Relaxed crystal structures

Ba2CuInS4 (P-4m2), relaxed in r2SCAN:
{"group": "P-4m2", "cell": {"a": 4.257, "c": 13.427}, "sites": [["Ba", "2e", 0, 0, 0.2143], ["Cu", "1b", 0.5, 0.5, 0], ["In", "1c", 0.5, 0.5, 0.5], ["S", "2f", 0.5, 0.5, 0.1576], ["S", "2g", 0, 0.5, 0.3986]]}

Ba2CuInS4 (P21/c), relaxed in r2SCAN:
{"group": "P2_1/n", "cell": {"a": 8.229, "b": 13.999, "c": 7.189, "beta": 90.05}, "sites": [["Ba", "4e", 0.3774, 0.3712, 0.7058], ["Ba", "4e", 0.8729, 0.3676, 0.7031], ["In", "4e", 0.1245, 0.3636, 0.2297], ["Cu", "4e", 0.6253, 0.3736, 0.2312], ["S", "4e", 0.3816, 0.4543, 0.2646], ["S", "4e", 0.8681, 0.456, 0.2626], ["S", "4e", 0.1248, 0.2574, 0.9588], ["S", "4e", 0.6254, 0.2624, 0.9772]]}

Ba2CuInS4 (P21/m), relaxed in r2SCAN:
{"group": "P2_1/m", "cell": {"a": 7.251, "b": 7.036, "c": 8.55, "beta": 94.8}, "sites": [["Ba", "2e", 0.8016, 0.25, 0.5449], ["Ba", "2e", 0.2247, 0.25, 0.0871], ["In", "2e", 0.3266, 0.25, 0.6974], ["Cu", "2e", 0.7494, 0.25, 0.1125], ["S", "4f", 0.1074, -0.0032, 0.7639], ["S", "2e", 0.6128, 0.25, 0.873], ["S", "2e", 0.3802, 0.25, 0.425]]}

Ba2CuInS4 (C2), relaxed in r2SCAN:
{"group": "C2", "cell": {"a": 7.268, "b": 11.425, "c": 5.344, "beta": 110.24}, "sites": [["In", "2a", 0, 0, 0], ["Cu", "2b", 0, 0.0309, 0.5], ["Ba", "2a", 0, 0.3663, 0], ["Ba", "2b", 0, 0.6561, 0.5], ["S", "4c", 0.2243, 0.133, 0.8802], ["S", "4c", 0.2246, 0.8988, 0.3962]]}

Ba2CuInS4 (P21), relaxed in r2SCAN:
{"group": "P2_1", "cell": {"a": 7.583, "b": 8.675, "c": 7.339, "beta": 110.65}, "sites": [["In", "2a", 0.8187, 0.126, 0.1015], ["Cu", "2a", 0.6778, 0.7983, 0.9007], ["S", "2a", 0.7966, 0.8632, 0.224], ["S", "2a", 0.7048, 0.1327, 0.7523], ["S", "2a", 0.1533, 0.2046, 0.2768], ["S", "2a", 0.6399, 0.2846, 0.2606], ["Ba", "2a", 0.9562, 0.5403, 0.3657], ["Ba", "2a", 0.526, 0.4464, 0.6159]]}

Ba2CuInS4 (Pna21), relaxed in r2SCAN:
{"group": "Pna2_1", "cell": {"a": 14.027, "b": 8.217, "c": 7.169}, "sites": [["Ba", "4a", 0.3722, 0.3776, 0.7058], ["Ba", "4a", 0.3678, 0.873, 0.708], ["In", "4a", 0.3632, 0.1239, 0.2285], ["Cu", "4a", 0.3736, 0.6254, 0.2323], ["S", "4a", 0.4547, 0.3811, 0.2579], ["S", "4a", 0.4565, 0.8683, 0.2624], ["S", "4a", 0.2556, 0.1255, 0.9588], ["S", "4a", 0.2608, 0.625, 0.978]]}

Ba2CuInS4 (C222), relaxed in r2SCAN:
{"group": "C222", "cell": {"a": 5.507, "b": 12.986, "c": 5.506}, "sites": [["In", "2a", 0, 0, 0], ["Cu", "2c", 0.5, 0, 0.5], ["Ba", "4k", 0.25, 0.25, 0.7481], ["S", "8l", 0.2566, 0.1126, 0.2563]]}

Ba2CuInS4 (P21/m), relaxed in r2SCAN:
{"group": "P2_1/m", "cell": {"a": 13.111, "b": 4.136, "c": 7.705, "beta": 90.94}, "sites": [["Cu", "2e", 0.0596, 0.25, 0.043], ["In", "2e", 0.3712, 0.25, 0.7155], ["S", "2e", 0.0519, 0.75, 0.209], ["S", "2e", 0.2294, 0.25, 0.9277], ["S", "2e", 0.2593, 0.25, 0.4622], ["S", "2e", 0.4756, 0.75, 0.7816], ["Ba", "2e", 0.1179, 0.75, 0.6664], ["Ba", "2e", 0.3199, 0.75, 0.1822]]}

Ba2CuInS4 (P21), relaxed in r2SCAN:
{"group": "P2_1", "cell": {"a": 7.334, "b": 7.182, "c": 8.298, "beta": 94.88}, "sites": [["Ba", "2a", 0.8048, 0.28, 0.552], ["Ba", "2a", 0.2213, 0.2815, 0.0861], ["In", "2a", 0.3288, 0.2596, 0.6854], ["Cu", "2a", 0.7498, 0.2744, 0.1123], ["S", "2a", 0.1019, 0.0167, 0.77], ["S", "2a", 0.1248, 0.5209, 0.7497], ["S", "2a", 0.5985, 0.2017, 0.8797], ["S", "2a", 0.402, 0.1739, 0.4178]]}

Ba2CuInS4 (P21/c), relaxed in r2SCAN:
{"group": "P2_1/c", "cell": {"a": 10.043, "b": 10.207, "c": 8.227, "beta": 101.87}, "sites": [["In", "4e", 0.7571, 0.0211, 0.6861], ["Cu", "4e", 0.7501, 0.0017, 0.1879], ["S", "4e", 0.0065, -0.0026, 0.7469], ["S", "4e", 0.7477, 0.2613, 0.6893], ["S", "4e", 0.671, 0.9271, 0.9223], ["S", "4e", 0.6559, 0.937, 0.4063], ["Ba", "4e", 0.0089, 0.2465, 0.0032], ["Ba", "4e", 0.5083, 0.2448, 0.8792]]}

Ba2CuInS4 (P21/c), relaxed in r2SCAN:
{"group": "P2_1/c", "cell": {"a": 7.3, "b": 7.185, "c": 16.758, "beta": 95.46}, "sites": [["Ba", "4e", 0.8052, 0.2569, 0.274], ["Ba", "4e", 0.226, 0.2287, 0.543], ["In", "4e", 0.3295, 0.2349, 0.3437], ["Cu", "4e", 0.7495, 0.2575, 0.5565], ["S", "4e", 0.0997, -0.0106, 0.3808], ["S", "4e", 0.1283, 0.4933, 0.3801], ["S", "4e", 0.6093, 0.1964, 0.437], ["S", "4e", 0.3958, 0.1579, 0.2098]]}

RaBaCuInS4 (P21/c), no spin, relaxed in r2SCAN:
{"group": "P2_1/n", "cell": {"a": 8.3, "b": 14.221, "c": 7.193, "beta": 90.13}, "sites": [["Ra", "4e", 0.3776, 0.3747, 0.7258], ["Ba", "4e", 0.8733, 0.3684, 0.7147], ["In", "4e", 0.1237, 0.3605, 0.2386], ["Cu", "4e", 0.6245, 0.3717, 0.24], ["S", "4e", 0.3786, 0.4511, 0.2542], ["S", "4e", 0.8698, 0.4519, 0.2666], ["S", "4e", 0.1219, 0.2541, 0.9697], ["S", "4e", 0.6285, 0.2598, 0.9898]]}

RaBaCuInS4 (P21/c), no spin, relaxed in r2SCAN:
{"group": "P2_1/c", "cell": {"a": 10.034, "b": 10.335, "c": 8.29, "beta": 101.97}, "sites": [["In", "4e", 0.7563, 0.0243, 0.687], ["Cu", "4e", 0.749, 0.0042, 0.1874], ["S", "4e", 0.0062, -0.002, 0.7489], ["S", "4e", 0.7424, 0.2615, 0.6878], ["S", "4e", 0.6678, 0.932, 0.9213], ["S", "4e", 0.6607, 0.9348, 0.4088], ["Ra", "4e", 0.0164, 0.2482, 0.0047], ["Ba", "4e", 0.5053, 0.2436, 0.8783]]}

Ba2CuInS4 (P21/m), relaxed in r2SCAN:
{"group": "P2_1/m", "cell": {"a": 7.368, "b": 4.142, "c": 13.745, "beta": 87.32}, "sites": [["In", "2e", 0.2218, 0.25, 0.3663], ["Cu", "2e", 0.7329, 0.25, 0.1288], ["S", "2e", 0.2699, 0.75, 0.4701], ["S", "2e", 0.9706, 0.25, 0.2574], ["S", "2e", 0.4599, 0.25, 0.2324], ["S", "2e", 0.7667, 0.75, 0.0629], ["Ba", "2e", 0.6918, 0.75, 0.3403], ["Ba", "2e", 0.2028, 0.75, 0.11]]}
